Relaxed structures from a DFT study of CH3N(C)CH adsorbed on Ru(0001)

They can include metastable forms and reference structures, such as a clean host or a free molecule. Learned potentials proposed many of the starting structures, and made any amorphous part.

A slab (C3H4NRu64), relaxed in rev-vdW-DF2 with the first 32 atoms held:
72
Lattice="10.8425 0 0 -5.4212 9.3898 0 0 0 25" pbc="T T F"
Ru 0 1.565 6
Ru 2.711 1.565 6
Ru 5.421 1.565 6
Ru 8.132 1.565 6
Ru -1.355 3.912 6
Ru 1.355 3.912 6
Ru 4.066 3.912 6
Ru 6.777 3.912 6
Ru -2.711 6.26 6
Ru 0 6.26 6
Ru 2.711 6.26 6
Ru 5.421 6.26 6
Ru -4.066 8.607 6
Ru -1.355 8.607 6
Ru 1.355 8.607 6
Ru 4.066 8.607 6
Ru 1.355 0.783 8.138
Ru 4.066 0.783 8.138
Ru 6.777 0.783 8.138
Ru 9.487 0.783 8.138
Ru 0 3.13 8.138
Ru 2.711 3.13 8.138
Ru 5.421 3.13 8.138
Ru 8.132 3.13 8.138
Ru -1.355 5.477 8.138
Ru 1.355 5.477 8.138
Ru 4.066 5.477 8.138
Ru 6.777 5.477 8.138
Ru -2.711 7.825 8.138
Ru 0 7.825 8.138
Ru 2.711 7.825 8.138
Ru 5.421 7.825 8.138
Ru 0.001 1.567 10.247
Ru -1.337 8.603 10.243
Ru 2.715 1.566 10.275
Ru 5.44 1.556 10.26
Ru 8.147 1.565 10.272
Ru -1.342 3.903 10.275
Ru 1.359 3.906 10.268
Ru 4.073 3.906 10.267
Ru 6.78 3.914 10.264
Ru -2.703 6.242 10.269
Ru 0.006 6.27 10.276
Ru 2.715 6.253 10.268
Ru 5.429 6.264 10.272
Ru -4.07 8.612 10.269
Ru 1.349 8.602 10.28
Ru 4.081 8.609 10.276
Ru 6.834 0.8 12.33
Ru 9.485 0.785 12.328
Ru 0.022 3.111 12.331
Ru 2.72 3.13 12.34
Ru 5.423 3.123 12.332
Ru 8.138 3.139 12.326
Ru -1.35 5.424 12.329
Ru 6.776 5.444 12.33
Ru 1.345 5.494 12.336
Ru 4.069 5.473 12.325
Ru 2.703 7.825 12.33
Ru 1.375 0.788 12.429
Ru 4.086 0.915 12.369
Ru -2.766 7.741 12.372
Ru 0.054 7.786 12.44
Ru 5.378 7.791 12.353
C -1.327 8.728 13.558
C -3.671 8.96 14.025
N -2.412 8.435 14.418
H -4.443 8.654 14.752
H -1.37 6.945 15.455
C -2.251 7.58 15.605
H -3.145 6.955 15.727
H -2.108 8.221 16.487

A slab (C3H4NRu64), relaxed in rev-vdW-DF2 with the first 32 atoms held:
72
Lattice="10.8425 0 0 -5.4212 9.3898 0 0 0 25" pbc="T T F"
Ru 0 1.565 6
Ru 2.711 1.565 6
Ru 5.421 1.565 6
Ru 8.132 1.565 6
Ru -1.355 3.912 6
Ru 1.355 3.912 6
Ru 4.066 3.912 6
Ru 6.777 3.912 6
Ru -2.711 6.26 6
Ru 0 6.26 6
Ru 2.711 6.26 6
Ru 5.421 6.26 6
Ru -4.066 8.607 6
Ru -1.355 8.607 6
Ru 1.355 8.607 6
Ru 4.066 8.607 6
Ru 1.355 0.783 8.138
Ru 4.066 0.783 8.138
Ru 6.777 0.783 8.138
Ru 9.487 0.783 8.138
Ru 0 3.13 8.138
Ru 2.711 3.13 8.138
Ru 5.421 3.13 8.138
Ru 8.132 3.13 8.138
Ru -1.355 5.477 8.138
Ru 1.355 5.477 8.138
Ru 4.066 5.477 8.138
Ru 6.777 5.477 8.138
Ru -2.711 7.825 8.138
Ru 0 7.825 8.138
Ru 2.711 7.825 8.138
Ru 5.421 7.825 8.138
Ru 0.007 1.551 10.241
Ru 2.713 1.565 10.268
Ru 5.43 1.559 10.268
Ru 8.143 1.559 10.265
Ru -1.351 3.899 10.262
Ru 1.363 3.902 10.261
Ru 4.078 3.91 10.271
Ru 6.776 3.91 10.272
Ru 0.005 6.25 10.263
Ru 5.428 6.244 10.27
Ru -2.701 6.252 10.274
Ru 2.713 6.254 10.274
Ru -4.064 8.607 10.273
Ru -1.35 8.603 10.267
Ru 1.362 8.604 10.266
Ru 4.074 8.609 10.273
Ru 4.051 0.779 12.334
Ru 6.797 0.78 12.334
Ru 5.422 3.115 12.329
Ru 8.104 3.148 12.328
Ru 2.749 3.151 12.329
Ru -1.371 5.487 12.33
Ru 1.377 5.489 12.33
Ru 4.061 5.471 12.331
Ru 6.789 5.472 12.331
Ru -2.71 7.832 12.334
Ru 0.002 7.821 12.328
Ru 2.712 7.832 12.335
Ru 5.422 7.779 12.33
Ru 1.443 0.732 12.402
Ru 9.404 0.727 12.41
Ru 0.003 3.207 12.472
C 0.006 1.4 13.595
C -0.006 3.349 14.479
N 0.001 2.073 14.85
H -0.012 4.126 15.254
C 0.011 1.443 16.16
H 0.93 0.85 16.274
H 9.982 0.778 16.25
H -0.03 2.224 16.928

A slab (C3H4NRu64), relaxed in rev-vdW-DF2 with the first 32 atoms held:
72
Lattice="10.8425 0 0 -5.4212 9.3898 0 0 0 25" pbc="T T F"
Ru 0 1.565 6
Ru 2.711 1.565 6
Ru 5.421 1.565 6
Ru 8.132 1.565 6
Ru -1.355 3.912 6
Ru 1.355 3.912 6
Ru 4.066 3.912 6
Ru 6.777 3.912 6
Ru -2.711 6.26 6
Ru 0 6.26 6
Ru 2.711 6.26 6
Ru 5.421 6.26 6
Ru -4.066 8.607 6
Ru -1.355 8.607 6
Ru 1.355 8.607 6
Ru 4.066 8.607 6
Ru 1.355 0.783 8.138
Ru 4.066 0.783 8.138
Ru 6.777 0.783 8.138
Ru 9.487 0.783 8.138
Ru 0 3.13 8.138
Ru 2.711 3.13 8.138
Ru 5.421 3.13 8.138
Ru 8.132 3.13 8.138
Ru -1.355 5.477 8.138
Ru 1.355 5.477 8.138
Ru 4.066 5.477 8.138
Ru 6.777 5.477 8.138
Ru -2.711 7.825 8.138
Ru 0 7.825 8.138
Ru 2.711 7.825 8.138
Ru 5.421 7.825 8.138
Ru 2.714 6.244 10.242
Ru -4.057 8.61 10.242
Ru 0.007 1.557 10.272
Ru 2.716 1.552 10.272
Ru 5.434 1.562 10.275
Ru 8.136 1.559 10.269
Ru -1.351 3.908 10.264
Ru 1.359 3.917 10.273
Ru 4.059 3.901 10.255
Ru 6.774 3.914 10.274
Ru -2.707 6.264 10.274
Ru 0.01 6.251 10.268
Ru 5.416 6.263 10.272
Ru -1.352 8.609 10.272
Ru 1.344 8.607 10.278
Ru 4.077 8.609 10.266
Ru 1.344 0.764 12.327
Ru 4.073 0.79 12.332
Ru 6.77 0.793 12.334
Ru 9.499 0.81 12.33
Ru 0 3.13 12.336
Ru 2.716 3.09 12.323
Ru 5.422 3.127 12.337
Ru 8.135 3.131 12.328
Ru -1.336 5.47 12.334
Ru 6.806 5.462 12.335
Ru -2.708 7.819 12.324
Ru -0.044 7.841 12.332
Ru 1.256 5.442 12.43
Ru 5.411 7.828 12.418
Ru 2.712 7.896 12.36
Ru 4.163 5.449 12.456
C 2.649 6.165 13.589
C 4.697 6.811 14.05
N 3.284 7.108 14.381
H 5.283 6.516 14.934
H 1.739 7.783 15.615
C 2.827 7.65 15.657
H 3.315 8.621 15.819
H 3.092 6.955 16.471

A slab (C3H4NRu64), relaxed in rev-vdW-DF2 with the first 32 atoms held:
72
Lattice="10.8425 0 0 -5.4212 9.3898 0 0 0 25" pbc="T T F"
Ru 0 1.565 6
Ru 2.711 1.565 6
Ru 5.421 1.565 6
Ru 8.132 1.565 6
Ru -1.355 3.912 6
Ru 1.355 3.912 6
Ru 4.066 3.912 6
Ru 6.777 3.912 6
Ru -2.711 6.26 6
Ru 0 6.26 6
Ru 2.711 6.26 6
Ru 5.421 6.26 6
Ru -4.066 8.607 6
Ru -1.355 8.607 6
Ru 1.355 8.607 6
Ru 4.066 8.607 6
Ru 1.355 0.783 8.138
Ru 4.066 0.783 8.138
Ru 6.777 0.783 8.138
Ru 9.487 0.783 8.138
Ru 0 3.13 8.138
Ru 2.711 3.13 8.138
Ru 5.421 3.13 8.138
Ru 8.132 3.13 8.138
Ru -1.355 5.477 8.138
Ru 1.355 5.477 8.138
Ru 4.066 5.477 8.138
Ru 6.777 5.477 8.138
Ru -2.711 7.825 8.138
Ru 0 7.825 8.138
Ru 2.711 7.825 8.138
Ru 5.421 7.825 8.138
Ru 5.434 6.247 10.243
Ru 1.354 8.605 10.247
Ru 0 1.557 10.272
Ru 2.711 1.562 10.264
Ru 5.429 1.552 10.272
Ru 8.138 1.551 10.276
Ru -1.348 3.912 10.268
Ru 1.365 3.909 10.267
Ru 4.083 3.9 10.26
Ru 6.778 3.92 10.28
Ru -2.716 6.25 10.276
Ru 0.008 6.26 10.268
Ru 2.712 6.256 10.275
Ru -4.047 8.61 10.269
Ru -1.34 8.601 10.275
Ru 4.06 8.608 10.269
Ru 1.384 0.8 12.33
Ru 4.061 0.773 12.326
Ru 6.773 0.783 12.328
Ru 0.005 3.129 12.325
Ru 2.718 3.132 12.332
Ru 5.435 3.071 12.33
Ru 8.128 3.137 12.33
Ru -1.375 5.479 12.336
Ru 1.36 5.469 12.34
Ru -2.662 7.847 12.329
Ru 0.028 7.815 12.331
Ru 9.495 0.837 12.353
Ru 3.962 5.394 12.369
Ru 6.837 5.45 12.44
Ru 2.716 7.805 12.429
Ru 5.466 7.914 12.371
C 5.331 6.175 13.558
C 3.958 8.09 14.025
N 5.043 7.262 14.418
H 3.838 8.912 14.751
H -3.985 7.11 15.448
C 5.866 7.553 15.602
H -4.884 8.64 15.722
H 5.387 7.109 16.486
